Relaxed point defects in Y2O3 (R-3c)

Each is one defect in a periodic cell, named by the atoms that it adds and removes. Nearby atoms may have rearranged, and its site needn't be the most stable one. Unless it was free, the lattice is the bulk crystal's, which may come from another functional.

One O vacancy (O35Y24, charge +1, atomic moments summing to 0.5 μB), loosely relaxed in r2SCAN:
59
Lattice="-2.892 8.3484 -5.026 -5.7839 6.6787 5.026 5.7839 6.6787 5.026" pbc="T T T"
O -1.688 9.977 -3.742
Y -2.976 8.336 -2.945
O -3.688 9.773 -1.271
O -0.85 11.894 -1.278
O -0.851 4.791 -1.23
Y -2.893 11.675 -0.393
Y 0.047 6.602 -0.321
Y 0 3.291 0.394
Y -2.968 8.345 0.438
Y -0.024 13.339 0.359
Y -5.774 13.358 0.381
O 0.828 5.211 1.243
O -1.694 6.698 1.24
O 0.84 8.133 1.242
O -2.034 10.203 1.23
O -4.588 11.661 1.242
O -2.061 13.144 1.243
O -2.036 3.116 1.277
O -4.961 8.156 1.262
O 1.198 11.71 1.274
O -7.815 13.167 1.284
O -4.936 15.242 1.268
O 0.814 15.214 1.256
O -1.694 16.7 1.267
Y -2.885 5.003 2.134
Y 0.006 10.017 2.13
Y -2.884 15.017 2.14
Y -5.805 10.028 2.161
Y -5.733 16.768 2.838
Y -0.016 6.692 2.917
Y -2.886 11.675 2.87
Y 2.892 11.69 2.907
Y -0.011 16.707 2.903
O -1.199 5.007 3.766
O -3.732 6.476 3.756
O 2.038 6.481 3.756
O 4.944 8.532 3.798
O -0.855 8.558 3.773
O -4.09 10.015 3.777
O 1.687 10.019 3.777
O -0.847 11.483 3.763
O -3.742 13.544 3.772
O 2.099 13.596 3.786
O -1.201 15.028 3.768
O -3.738 16.51 3.771
O -0.847 18.576 3.775
Y -2.896 8.336 4.63
Y -0.011 13.349 4.634
Y 2.882 8.348 4.653
Y -2.886 18.383 4.67
Y 0.002 10.021 5.402
Y -2.889 15.043 5.395
O -2.063 9.819 6.301
O 0.858 11.901 6.262
O -1.686 13.366 6.266
O -2.057 16.907 6.297
Y -2.897 11.734 7.153
Y 0.004 13.351 7.907
O -1.205 11.687 8.788

One Y vacancy (O36Y23, charge -2, atomic moments summing to 0.8 μB), loosely relaxed in r2SCAN:
59
Lattice="-2.892 8.3484 -5.026 -5.7839 6.6787 5.026 5.7839 6.6787 5.026" pbc="T T T"
Y -2.89 8.342 -2.704
O -1.038 8.315 -1.474
O -3.783 9.967 -1.469
O -0.849 4.812 -1.25
O -0.859 11.874 -1.252
O -4.089 13.338 -1.202
Y -0.098 6.746 -0.356
Y -2.916 11.577 -0.351
Y -0.039 3.336 0.41
Y 0.023 13.319 0.415
Y -5.781 13.376 0.408
O 1.215 1.675 1.213
O -2.119 3.171 1.213
O 1.207 11.594 1.198
O -7.839 13.139 1.223
O 0.834 15.226 1.228
O -4.88 15.271 1.176
O 0.879 5.183 1.271
O -1.527 6.466 1.321
O -5.194 8.12 1.334
O 0.875 8.123 1.271
O -1.951 10.484 1.333
O -4.576 11.717 1.286
O -2.033 13.191 1.277
Y -5.743 10.027 2.144
Y -0.004 9.97 2.131
Y -2.895 15.036 2.136
Y -2.91 5.038 2.158
Y 2.887 4.988 2.16
Y 2.903 11.642 2.849
Y -5.763 16.711 2.837
Y -0.024 16.707 2.85
Y 0.005 6.634 2.937
Y -2.87 11.739 2.963
O 1.947 13.433 3.554
O -3.712 16.504 3.736
O 2.064 6.443 3.798
O -3.751 6.48 3.774
O -0.847 8.545 3.751
O 4.921 8.57 3.807
O 1.69 9.994 3.756
O -4.09 10.054 3.786
O -0.817 11.521 3.812
O -3.769 13.601 3.774
O -1.188 15.015 3.753
O -0.835 18.571 3.784
O -4.101 20 3.768
Y -2.906 8.358 4.607
Y -2.874 18.362 4.649
Y 2.887 8.33 4.655
Y 0.131 13.431 4.692
Y -0.002 10.054 5.375
Y -2.869 14.996 5.386
O -2.04 9.832 6.242
O 1.172 8.354 6.257
O 0.837 11.889 6.31
O -1.749 13.317 6.3
O -2.019 16.877 6.258
Y -0.025 13.374 7.946

One interstitial O atom (O37Y24, charge -3, atomic moments summing to 0.7 μB), loosely relaxed in r2SCAN:
61
Lattice="-2.892 8.3484 -5.026 -5.7839 6.6787 5.026 5.7839 6.6787 5.026" pbc="T T T"
O -1.48 10.164 -3.581
Y -2.96 8.508 -3.109
Y 0.037 9.976 -2.019
O -0.847 4.839 -1.25
O -3.729 9.854 -1.302
O -1.161 8.32 -1.222
O -0.821 11.852 -1.166
O -4.088 13.395 -1.219
Y -2.901 11.701 -0.379
Y 0.064 6.668 -0.325
O -0.515 1.115 -0.112
Y -2.887 8.335 0.294
Y 0.015 3.28 0.409
Y -0.034 13.342 0.42
Y -5.796 13.364 0.405
O -2.037 10.204 1.244
O -4.57 11.697 1.248
O -7.875 13.279 1.211
O -2.085 3.169 1.269
O 0.853 5.232 1.307
O -1.676 6.714 1.276
O -4.908 8.15 1.271
O 0.899 8.159 1.309
O 1.194 11.679 1.255
O -2.059 13.16 1.299
O -4.896 15.189 1.328
O -1.729 16.703 1.338
O 0.603 15.119 1.495
Y -2.908 5.067 2.159
Y -5.832 10.021 2.18
Y 0.015 10.021 2.159
Y -2.872 15.012 2.283
Y 0.024 6.687 2.922
Y -2.899 11.654 2.894
Y 2.917 11.741 2.853
Y -0.04 16.719 2.936
O -0.813 11.475 3.719
O 2.022 6.438 3.827
O -3.709 6.52 3.794
O -0.824 8.557 3.801
O -4.047 10.002 3.841
O 1.725 10.05 3.772
O -3.717 13.508 3.802
O 2.043 13.571 3.76
O -0.853 18.643 3.754
O -1.201 15.068 3.93
O -3.704 16.477 3.87
Y 3.042 8.304 4.632
Y -2.907 18.413 4.596
Y -2.87 8.354 4.747
Y 0.008 13.331 4.664
Y 0.08 10.009 5.412
Y -2.729 15.069 5.698
O -1.692 13.096 6.136
O -1.976 17.18 6.149
O 0.878 11.892 6.287
O -1.91 9.784 6.371
Y -2.889 11.613 7.18
O -1.68 15.16 7.726
Y -0.112 13.488 7.985
O -1.253 11.722 8.802

One interstitial Y atom (O36Y25, charge +2, atomic moments summing to 1 μB), loosely relaxed in r2SCAN:
61
Lattice="-2.892 8.3484 -5.026 -5.7839 6.6787 5.026 5.7839 6.6787 5.026" pbc="T T T"
O -2.054 6.449 -3.667
O -1.709 10.001 -3.741
Y -2.88 8.352 -2.778
Y -0.009 10.015 -2.135
O -0.871 4.785 -1.189
O -1.181 8.366 -1.172
O -0.836 11.917 -1.245
O -3.717 9.765 -1.127
O -4.093 13.397 -1.146
Y -2.884 11.686 -0.367
Y -0.049 6.655 -0.325
Y 0.051 3.363 0.438
Y 0.021 13.333 0.43
Y -2.893 8.346 0.481
Y -5.79 13.359 0.481
O -2.043 13.139 1.226
O -4.957 15.28 1.24
O 0.873 5.233 1.302
O -4.965 8.15 1.321
O 0.967 8.162 1.322
O -2.04 10.235 1.31
O -4.581 11.648 1.259
O 1.203 11.668 1.312
O -1.673 6.674 1.352
O 0.824 15.138 1.496
O -1.716 16.821 1.463
O -1.889 3.132 1.566
Y -2.899 15.038 1.933
Y -2.891 5 2.249
Y -5.752 10.05 2.189
Y -0.044 10.035 2.175
Y 2.893 8.348 2.571
Y -2.89 11.697 2.89
Y -0.029 6.647 2.95
Y 2.878 11.737 2.961
Y 0.009 16.686 3.207
O -3.893 13.564 3.572
O -3.714 16.586 3.643
O -1.174 14.903 3.676
O -3.742 6.461 3.829
O 2.089 6.616 3.847
O -0.816 8.547 3.818
O 4.82 8.535 3.818
O 1.789 9.925 3.822
O -4.109 10.023 3.788
O -0.824 11.491 3.806
O -4.093 20.056 3.827
O 2.078 13.537 3.898
O -0.847 18.584 3.913
Y -2.889 8.35 4.658
Y 0.031 13.345 4.722
Y -2.911 18.391 4.709
Y -2.945 15.003 4.927
Y 2.947 8.371 5.237
Y -0.029 10.031 5.444
O -2.077 9.838 6.267
O -1.787 13.451 6.344
O -2.088 16.758 6.319
O 0.826 11.884 6.36
Y -2.876 11.639 7.204
Y 0.046 13.341 7.991

O in place of one Y atom (O37Y23, charge +1, atomic moments summing to 1.7 μB), loosely relaxed in r2SCAN:
60
Lattice="-2.892 8.3484 -5.026 -5.7839 6.6787 5.026 5.7839 6.6787 5.026" pbc="T T T"
Y -2.877 8.379 -2.661
O -0.998 8.332 -1.425
O -3.791 9.989 -1.408
O -0.83 4.869 -1.231
O -0.877 11.877 -1.249
Y -2.979 11.721 -0.48
Y 0.023 6.775 -0.39
Y -0.021 3.321 0.422
Y 0.046 13.34 0.428
Y -5.825 13.409 0.401
O -2.628 8.217 0.988
O 1.23 1.68 1.233
O -2.103 3.207 1.213
O 1.201 11.599 1.19
O -7.854 13.177 1.209
O 0.86 15.249 1.24
O -4.856 15.26 1.169
O 0.713 5.257 1.324
O -1.823 7.108 1.306
O 0.933 8.117 1.297
O -2.082 9.398 1.268
O -4.531 11.704 1.252
O -2.014 12.986 1.278
Y -2.857 15.005 2.093
Y -2.964 5.002 2.159
Y 2.839 4.998 2.163
Y 0.132 9.976 2.191
Y -5.784 10.099 2.185
Y 2.928 11.702 2.843
Y -5.73 16.72 2.842
Y -0.02 16.683 2.867
Y 0.087 6.716 2.996
Y -2.94 11.77 2.968
O 1.979 13.448 3.621
O -1.215 5.074 3.73
O -3.744 6.509 3.732
O -4.09 10.044 3.744
O 1.699 10.019 3.743
O -0.877 11.434 3.705
O -1.19 14.95 3.691
O -3.659 16.481 3.713
O -0.84 18.621 3.729
O -4.145 19.994 3.743
O 2.056 6.453 3.829
O -0.822 8.561 3.779
O 4.937 8.591 3.797
O -3.732 13.569 3.795
Y -2.904 8.372 4.631
Y 0.083 13.305 4.572
Y -2.881 18.377 4.627
Y 2.914 8.359 4.674
Y -0.015 10.013 5.418
Y -2.797 15.066 5.366
O 1.179 8.334 6.244
O -2.068 9.882 6.24
O -1.995 16.936 6.236
O 0.826 11.895 6.292
O -1.676 13.367 6.306
O 0.317 14.776 6.259
Y -0.051 13.33 8.015

O in place of one Y atom (O37Y23, charge -1, atomic moments summing to 1.8 μB), loosely relaxed in r2SCAN:
60
Lattice="-2.892 8.3484 -5.026 -5.7839 6.6787 5.026 5.7839 6.6787 5.026" pbc="T T T"
Y -2.891 8.363 -2.691
O -1.043 8.346 -1.45
O -3.793 9.995 -1.458
O -0.828 4.825 -1.277
O -0.855 11.832 -1.214
O -4.092 13.345 -1.236
Y -2.955 11.666 -0.432
Y -0.139 6.756 -0.331
Y -0.024 3.331 0.39
Y 0.043 13.325 0.414
Y -5.815 13.377 0.384
O -4.864 15.251 1.144
O 1.221 1.666 1.198
O -2.117 3.18 1.176
O 1.2 11.57 1.171
O -7.849 13.147 1.21
O 0.843 15.24 1.214
O 0.864 5.176 1.276
O -1.589 6.57 1.324
O -5.122 8.134 1.275
O 0.894 8.143 1.28
O -2.2 9.943 1.28
O -4.537 11.711 1.271
O -2.008 13.018 1.302
O -2.784 8.825 1.659
Y -2.912 5.059 2.107
Y -5.751 10.04 2.128
Y -2.874 15.009 2.085
Y 2.872 4.999 2.158
Y 0.093 9.974 2.181
Y 2.937 11.664 2.825
Y -5.742 16.701 2.815
Y -0.026 16.71 2.836
Y -0.003 6.649 2.903
Y -2.943 11.799 3.014
O 1.94 13.42 3.53
O 1.692 10.005 3.728
O -0.856 11.474 3.73
O -1.19 14.977 3.708
O -3.674 16.49 3.687
O 2.037 6.423 3.815
O -3.76 6.475 3.756
O -0.816 8.556 3.763
O 4.925 8.567 3.756
O -4.094 10.061 3.769
O -3.792 13.602 3.769
O -0.837 18.582 3.755
O -4.107 20.004 3.757
Y 2.895 8.325 4.635
Y -2.905 8.354 4.582
Y 0.124 13.394 4.644
Y -2.871 18.36 4.616
Y -0.019 10.025 5.395
Y -2.861 15.008 5.356
O 1.173 8.334 6.231
O -2.059 9.85 6.226
O -2 16.882 6.223
O 0.82 11.881 6.279
O -1.726 13.332 6.283
Y -0.031 13.351 7.934

O in place of one Y atom (O37Y23, charge -3), loosely relaxed in r2SCAN:
60
Lattice="-2.892 8.3484 -5.026 -5.7839 6.6787 5.026 5.7839 6.6787 5.026" pbc="T T T"
Y -2.919 8.319 -2.728
Y -0.054 10.006 -2.119
O -0.97 8.112 -1.713
O -3.808 9.972 -1.523
O -0.903 11.926 -1.266
O -0.881 4.799 -1.239
O -4.107 13.267 -1.173
Y -0.165 6.737 -0.286
Y -2.916 11.512 -0.324
O -1.463 9.601 0.322
Y -0.061 3.343 0.43
Y -0.017 13.324 0.404
Y -5.816 13.363 0.445
O 1.194 1.676 1.231
O -2.164 3.165 1.198
O 1.153 11.576 1.19
O -7.904 13.1 1.187
O 0.806 15.223 1.215
O -4.878 15.264 1.152
O 0.882 5.146 1.276
O -5.201 8.115 1.341
O 0.919 8.058 1.326
O -4.598 11.701 1.305
O -2.051 13.159 1.308
O -1.562 6.443 1.37
O -2.137 10.303 1.472
Y -0.03 9.915 2.102
Y -2.927 15.03 2.136
Y -2.922 5.036 2.172
Y 2.868 4.973 2.153
Y -5.751 9.998 2.163
Y 2.879 11.634 2.843
Y -0.05 16.706 2.841
Y -0.034 6.579 2.944
Y -2.908 11.768 2.996
O 1.921 13.426 3.54
O 1.663 9.982 3.736
O 2.047 6.442 3.803
O -3.78 6.463 3.809
O -0.857 8.52 3.767
O 4.903 8.549 3.815
O -4.116 10.058 3.821
O -0.856 11.512 3.815
O -3.791 13.577 3.799
O -1.205 15.007 3.751
O -3.763 16.466 3.754
O -0.869 18.55 3.794
O -4.115 19.992 3.772
Y 2.859 8.327 4.641
Y -2.924 8.351 4.628
Y -2.913 18.339 4.638
Y 0.122 13.435 4.705
Y -0.03 10.044 5.361
Y -2.877 14.972 5.402
O 1.141 8.342 6.256
O -2.044 9.795 6.283
O 0.822 11.875 6.304
O -1.763 13.292 6.292
O -2.039 16.861 6.268
Y -0.042 13.368 7.931

O in place of one Y atom (O37Y23, charge -5), loosely relaxed in r2SCAN:
60
Lattice="-2.892 8.3484 -5.026 -5.7839 6.6787 5.026 5.7839 6.6787 5.026" pbc="T T T"
Y -2.907 8.41 -2.753
O -1.088 8.331 -1.436
O -3.765 9.985 -1.434
O -0.8 4.858 -1.24
O -0.828 11.813 -1.22
O -4 13.31 -1.135
Y -0.145 6.771 -0.26
Y -2.821 11.563 -0.262
Y -5.756 13.368 0.302
Y -0.041 3.4 0.416
Y 0.178 13.428 0.715
O 1.199 11.452 1.133
O 0.946 15.526 1.102
O 1.198 1.681 1.196
O -2.136 3.303 1.188
O -7.807 13.177 1.245
O -4.884 15.272 1.176
O 0.928 5.17 1.338
O 0.947 8.145 1.285
O -4.573 11.756 1.299
O -1.969 13.244 1.34
O -5.184 8.142 1.366
O -1.998 10.436 1.42
O -1.422 6.672 1.485
Y -2.989 5.263 1.862
Y -0.049 9.929 2.119
Y -5.755 10.068 2.151
Y -2.871 15.055 2.153
Y 2.897 4.995 2.308
O 1.305 13.562 2.717
Y 0.01 16.813 2.82
Y 2.785 11.776 2.931
Y -5.756 16.693 2.85
Y 0.021 6.609 3.028
Y -2.838 11.758 2.975
O -3.747 6.531 3.741
O 1.614 9.993 3.718
O -3.705 16.535 3.707
O -0.85 8.541 3.827
O 4.913 8.669 3.795
O -4.082 10.086 3.818
O -3.768 13.637 3.791
O -1.154 15.099 3.754
O -0.85 18.604 3.781
O 2.084 6.461 3.891
O -0.82 11.547 3.872
O -4.11 20.067 3.951
Y -2.917 8.383 4.6
Y 2.867 8.406 4.589
Y 0.324 13.412 4.699
Y -2.873 18.365 4.682
O 2.381 12.608 4.851
Y -0.038 10.07 5.4
Y -2.813 15.003 5.399
O 1.181 8.378 6.253
O -2.068 9.839 6.285
O -2.01 16.902 6.284
O -1.825 13.365 6.42
O 0.546 11.816 6.55
Y -0.077 13.428 7.979

O in place of one Y atom (O37Y23, charge +2, atomic moments summing to 2.5 μB), loosely relaxed in r2SCAN:
60
Lattice="-2.892 8.3484 -5.026 -5.7839 6.6787 5.026 5.7839 6.6787 5.026" pbc="T T T"
Y -2.883 8.354 -2.788
O -3.744 9.988 -1.454
O -1.042 8.32 -1.442
O -0.879 11.891 -1.251
O -0.834 4.87 -1.214
Y -2.959 11.776 -0.466
Y 0.042 6.757 -0.371
Y 0 3.326 0.411
Y 0.037 13.34 0.422
Y -5.82 13.391 0.399
O -2.635 8.214 1.035
O 1.225 1.684 1.228
O 1.205 11.613 1.197
O -4.524 11.68 1.234
O -7.85 13.17 1.208
O -4.901 15.242 1.219
O 0.849 15.248 1.239
O -2.056 3.167 1.284
O 0.713 5.271 1.317
O -1.821 7.104 1.308
O 0.931 8.123 1.292
O -2.056 9.4 1.25
O -2.027 12.987 1.268
Y -2.879 14.998 2.096
Y -2.957 5 2.171
Y 2.847 5.017 2.157
Y 0.14 9.983 2.198
Y -5.794 10.096 2.193
Y -5.737 16.752 2.841
Y 2.927 11.709 2.858
Y -0.07 16.663 2.867
Y 0.092 6.731 2.992
Y -2.936 11.754 2.969
O 1.97 13.492 3.582
O -3.741 6.494 3.737
O -4.088 10.035 3.745
O -0.875 11.427 3.707
O -1.206 14.941 3.683
O -3.673 16.481 3.713
O -0.834 18.606 3.733
O -1.207 5.093 3.75
O 2.061 6.463 3.823
O -0.819 8.559 3.8
O 4.942 8.584 3.804
O 1.707 10.028 3.766
O -3.739 13.558 3.791
Y -2.906 8.364 4.627
Y 0.084 13.299 4.563
Y -2.889 18.372 4.62
Y 2.921 8.354 4.672
Y -0.018 10.02 5.431
Y -2.798 15.068 5.369
O 0.297 14.787 6.241
O -2.007 16.944 6.246
O 1.185 8.336 6.264
O -2.074 9.873 6.255
O 0.848 11.904 6.283
O -1.669 13.366 6.296
Y -0.041 13.332 7.999
O -1.251 11.656 8.772

O in place of one Y atom (O37Y23, charge -2, atomic moments summing to 0.9 μB), loosely relaxed in r2SCAN:
60
Lattice="-2.892 8.3484 -5.026 -5.7839 6.6787 5.026 5.7839 6.6787 5.026" pbc="T T T"
Y -2.934 8.329 -2.711
O -1.017 8.188 -1.596
O -3.82 9.965 -1.465
O -0.848 4.796 -1.254
O -0.905 11.886 -1.254
O -4.118 13.311 -1.193
Y -2.989 11.606 -0.37
Y -0.158 6.715 -0.288
O -1.405 9.868 0.316
Y -0.05 3.323 0.404
Y 0.002 13.308 0.418
Y -5.845 13.37 0.429
O 1.192 1.652 1.215
O -2.142 3.163 1.201
O 1.171 11.565 1.2
O -7.901 13.12 1.206
O 0.806 15.219 1.229
O -4.886 15.251 1.168
O 0.866 5.149 1.268
O -5.18 8.096 1.333
O 0.903 8.093 1.331
O -4.58 11.716 1.301
O -2.04 13.042 1.322
O -1.587 6.522 1.359
O -2.212 10.039 1.433
Y -2.92 5.054 2.144
Y -5.741 9.988 2.132
Y -2.906 15.001 2.116
Y 2.858 4.98 2.165
Y 0.042 9.939 2.195
Y 2.911 11.644 2.849
Y -5.801 16.687 2.849
Y -0.034 6.608 2.929
Y -0.059 16.708 2.851
Y -2.935 11.781 3.036
O 1.936 13.416 3.556
O -1.214 14.982 3.734
O -3.736 16.466 3.721
O 2.024 6.422 3.825
O -3.787 6.456 3.797
O -0.838 8.525 3.791
O 4.894 8.554 3.795
O -4.088 10.031 3.773
O 1.675 9.995 3.763
O -0.865 11.473 3.788
O -3.806 13.585 3.792
O -0.862 18.56 3.792
O -4.129 19.983 3.777
Y -2.92 8.335 4.604
Y -2.907 18.337 4.634
Y 2.86 8.313 4.651
Y 0.128 13.422 4.698
Y -0.036 10.035 5.414
Y -2.879 14.985 5.392
O 1.142 8.329 6.261
O -2.071 9.808 6.263
O 0.813 11.871 6.311
O -1.774 13.284 6.275
O -2.026 16.865 6.252
Y -0.054 13.358 7.934

O in place of one Y atom (O37Y23, charge -4, atomic moments summing to 0.9 μB), loosely relaxed in r2SCAN:
60
Lattice="-2.892 8.3484 -5.026 -5.7839 6.6787 5.026 5.7839 6.6787 5.026" pbc="T T T"
Y -2.885 8.427 -2.773
O -1.08 8.321 -1.453
O -3.738 10.018 -1.462
O -0.878 4.873 -1.24
O -0.803 11.852 -1.204
O -4.039 13.347 -1.173
Y -0.095 6.767 -0.307
Y -2.827 11.596 -0.283
Y -0.04 3.419 0.426
Y -5.758 13.395 0.364
Y 0.164 13.417 0.668
O 0.918 15.459 1.127
O 1.216 1.721 1.202
O -2.12 3.259 1.211
O 1.205 11.495 1.151
O -7.812 13.174 1.242
O -4.882 15.293 1.188
O 0.957 5.184 1.313
O 0.908 8.141 1.258
O -4.574 11.773 1.305
O -1.966 13.268 1.322
O -1.447 6.576 1.395
O -5.184 8.156 1.367
O -2.008 10.456 1.386
Y -2.914 5.172 2.066
Y -0.071 9.941 2.082
Y -2.87 15.076 2.146
Y -5.761 10.085 2.153
Y 2.927 5.005 2.274
Y 0.026 16.79 2.835
Y 2.756 11.731 2.915
O 1.438 13.568 2.891
Y -5.751 16.715 2.859
Y 0.029 6.63 2.964
Y -2.84 11.762 2.954
O 1.625 9.933 3.662
O -3.706 16.54 3.732
O -3.755 6.543 3.781
O -0.859 8.544 3.781
O 4.922 8.667 3.806
O -4.099 10.107 3.811
O -0.814 11.547 3.842
O -3.755 13.644 3.777
O -1.172 15.108 3.763
O -0.819 18.61 3.793
O 2.089 6.463 3.858
O -4.083 20.081 3.914
Y -2.911 8.411 4.61
Y 2.88 8.389 4.611
Y 0.179 13.462 4.706
Y -2.853 18.385 4.674
O 2.108 12.337 5.042
Y -0.004 10.056 5.342
Y -2.844 15.026 5.405
O 1.19 8.392 6.251
O -2.024 9.842 6.277
O -2.029 16.918 6.296
O -1.778 13.363 6.356
O 0.601 11.791 6.559
Y -0.056 13.464 7.995

Y in place of one O atom (O35Y25, charge +1), loosely relaxed in r2SCAN:
60
Lattice="-2.892 8.3484 -5.026 -5.7839 6.6787 5.026 5.7839 6.6787 5.026" pbc="T T T"
O -1.696 10.02 -3.767
Y -2.962 8.395 -2.93
Y 0.007 10.111 -2.133
O -3.745 9.836 -1.278
O -0.808 4.952 -1.226
O -0.811 11.885 -1.18
Y -2.873 11.676 -0.361
Y -5.831 13.349 -0.131
Y 0.07 6.703 0.185
Y 0.002 3.334 0.372
Y -2.951 8.379 0.376
Y -0.015 13.371 0.421
O -2.06 3.137 1.177
O -5.009 8.193 1.185
O -4.972 15.132 1.226
O 0.816 15.266 1.245
O -2.101 10.219 1.306
O 1.198 11.709 1.305
O -4.678 11.777 1.27
O -7.741 13.193 1.273
O -2.074 13.159 1.273
O -1.754 6.808 1.377
O 0.841 5.086 1.454
O 1.038 8.166 1.539
Y -2.917 5.037 1.954
Y -5.796 10.003 2.138
Y -2.868 15.059 2.124
Y 2.904 5.044 2.191
Y -0.01 10.015 2.166
Y -5.794 13.397 2.515
Y -0.022 16.728 2.83
Y -2.867 11.682 2.914
Y 2.857 11.705 2.914
Y 0.009 6.684 3.108
O -1.031 18.566 3.524
O -1.147 4.906 3.639
O -3.743 6.603 3.583
O 4.932 8.581 3.734
O 2.039 13.603 3.741
O -1.218 15.052 3.725
O 2.069 6.443 3.84
O -0.863 8.585 3.84
O -4.108 10.046 3.776
O 1.678 10.085 3.818
O -0.857 11.49 3.762
O -3.846 13.567 3.77
O -3.756 16.51 3.765
O -4.077 20.076 3.803
Y 2.877 8.373 4.595
Y -0.019 13.377 4.597
Y -2.921 8.376 4.653
Y -2.938 18.378 4.669
Y -0.009 10.042 5.429
Y -2.862 15.072 5.389
O 1.181 8.324 6.216
O 0.812 11.961 6.204
O -1.727 13.362 6.242
O -2.063 9.823 6.314
O -2.04 16.942 6.285
Y -0.021 13.377 7.853

Y in place of one O atom (O35Y25, charge +3), loosely relaxed in r2SCAN:
60
Lattice="-2.892 8.3484 -5.026 -5.7839 6.6787 5.026 5.7839 6.6787 5.026" pbc="T T T"
O -1.691 10.005 -3.769
Y -2.968 8.38 -2.928
Y -0.007 10.103 -2.123
O -3.728 9.825 -1.279
O -0.789 5.025 -1.216
O -0.816 11.871 -1.17
Y -2.871 11.682 -0.377
Y -5.881 13.369 -0.218
Y 0.095 6.7 0.256
Y 0.013 3.305 0.384
Y -2.945 8.385 0.382
Y -0.023 13.367 0.439
O -2.058 3.133 1.153
O -5 8.194 1.178
O -4.749 11.852 1.247
O -5.004 15.048 1.231
O -2.124 10.246 1.304
O 1.226 11.706 1.3
O -7.654 13.202 1.283
O -2.11 13.177 1.259
O 0.819 15.265 1.256
O -1.697 6.837 1.422
O 0.789 5.108 1.489
O 1.034 8.11 1.573
Y -2.895 5.04 1.815
Y -5.776 9.988 2.117
Y -2.867 15.09 2.132
Y 2.894 5.039 2.209
Y -0.009 10.005 2.168
Y -5.758 13.348 2.536
Y -0.013 16.731 2.823
Y -2.826 11.684 2.92
Y 2.853 11.68 2.898
Y -0.015 6.681 3.237
O -1.023 18.617 3.488
O -1.215 4.886 3.611
O -3.713 6.603 3.558
O 4.941 8.608 3.715
O -0.838 11.492 3.749
O -1.243 15.046 3.724
O -4.113 10.074 3.776
O 1.682 10.08 3.816
O -3.917 13.548 3.772
O 2.079 13.585 3.762
O -3.766 16.494 3.779
O -4.082 20.08 3.807
O 2.049 6.426 3.86
O -0.868 8.595 3.857
Y -2.93 8.413 4.646
Y 2.885 8.358 4.586
Y -0.001 13.385 4.585
Y -2.962 18.359 4.639
Y -0.016 10.051 5.439
Y -2.83 15.085 5.418
O 1.18 8.325 6.211
O 0.83 11.972 6.191
O -1.727 13.347 6.24
O -2.069 9.801 6.328
O -2.022 16.952 6.273
Y -0.023 13.369 7.841

Y in place of one O atom (O35Y25, charge +5), loosely relaxed in r2SCAN:
60
Lattice="-2.892 8.3484 -5.026 -5.7839 6.6787 5.026 5.7839 6.6787 5.026" pbc="T T T"
O -1.68 9.922 -3.733
Y -3.094 8.346 -2.995
O -3.629 9.779 -1.291
O -0.78 5.031 -1.218
O -0.814 11.868 -1.18
Y -2.88 11.7 -0.412
Y -5.938 13.445 -0.268
Y 0.187 6.506 0.274
Y 0.021 3.209 0.418
Y -0.07 13.345 0.436
Y -3.065 8.401 0.507
O -2.033 3.108 1.189
O -5.068 8.213 1.175
O -4.751 11.8 1.224
O -2.155 13.176 1.25
O -1.663 6.853 1.297
O -2.053 10.238 1.25
O 1.233 11.762 1.344
O -7.632 13.23 1.332
O -5.056 15.062 1.328
O 0.743 15.245 1.283
O 0.795 5.026 1.539
O 0.989 8.102 1.493
Y -2.857 5.048 1.765
Y -2.857 15.097 2.14
Y 2.913 5.09 2.236
Y -5.839 9.959 2.164
Y 0.032 10.016 2.181
Y -5.676 13.218 2.446
Y -5.734 16.879 2.792
Y -2.781 11.662 2.889
Y 2.85 11.681 2.925
Y -0.037 16.767 2.862
Y -0.03 6.719 3.229
O -3.671 6.668 3.48
O -1.054 18.658 3.494
O -1.242 4.931 3.615
O -0.819 11.499 3.745
O -1.256 15.06 3.73
O 4.946 8.573 3.759
O -4.115 10.082 3.77
O 1.689 10.071 3.831
O -3.941 13.528 3.766
O 2.222 13.647 3.81
O -3.815 16.481 3.808
O -4.083 20.094 3.827
O 2.024 6.439 3.855
O -0.87 8.615 3.868
Y 2.87 8.349 4.613
Y -2.924 8.445 4.61
Y -0.002 13.39 4.554
Y -2.982 18.355 4.662
Y 0.01 10.079 5.449
Y -2.831 15.088 5.425
O 0.868 12.009 6.156
O -1.707 13.344 6.218
O 1.183 8.356 6.253
O -2.07 9.836 6.328
O -2.054 16.962 6.299
Y -0.018 13.35 7.825

Y in place of one O atom (O35Y25, charge -1, atomic moments summing to 1.4 μB), loosely relaxed in r2SCAN:
60
Lattice="-2.892 8.3484 -5.026 -5.7839 6.6787 5.026 5.7839 6.6787 5.026" pbc="T T T"
Y -2.915 8.396 -2.952
Y 0.011 10.074 -2.079
O -3.733 9.84 -1.291
O -0.77 4.882 -1.23
O -0.835 11.925 -1.174
Y -2.866 11.659 -0.334
Y -5.823 13.341 -0.115
Y 0.02 6.784 0.185
Y -2.931 8.356 0.34
Y 0 3.373 0.37
Y 0.001 13.375 0.438
O -2.065 3.134 1.178
O -5.011 8.179 1.2
O -7.759 13.178 1.22
O -4.925 15.145 1.171
O 0.83 15.282 1.217
O 1.204 1.715 1.253
O 1.204 11.689 1.276
O -4.681 11.779 1.258
O -2.059 13.149 1.297
O -1.787 6.783 1.409
O -2.207 10.22 1.354
O 0.836 5.124 1.454
O 1.132 8.107 1.672
Y -2.928 5.021 1.987
Y -5.781 10.022 2.137
Y -0.027 9.981 2.076
Y -2.877 15.058 2.113
Y 2.896 5.015 2.203
Y -5.839 13.439 2.541
Y -0.002 16.698 2.811
Y -2.887 11.684 2.931
Y 2.869 11.77 2.922
Y 0.021 6.662 3.12
O -1.005 18.533 3.53
O -3.76 6.593 3.618
O -1.139 4.881 3.654
O 4.938 8.578 3.737
O -0.865 11.493 3.744
O 1.891 13.626 3.667
O -1.213 15.045 3.721
O -3.683 16.52 3.718
O -0.863 8.588 3.799
O -4.104 10.045 3.792
O 1.704 10.117 3.813
O -3.852 13.578 3.792
O -4.072 20.075 3.805
O 2.077 6.431 3.874
Y 2.878 8.382 4.564
Y -0.05 13.372 4.616
Y -2.906 8.382 4.687
Y -2.924 18.376 4.658
Y -0.004 10.041 5.377
Y -2.886 15.072 5.392
O 1.187 8.323 6.188
O 0.797 11.945 6.223
O -2.035 9.853 6.289
O -1.744 13.369 6.266
O -2.032 16.941 6.281
Y -0.024 13.385 7.863
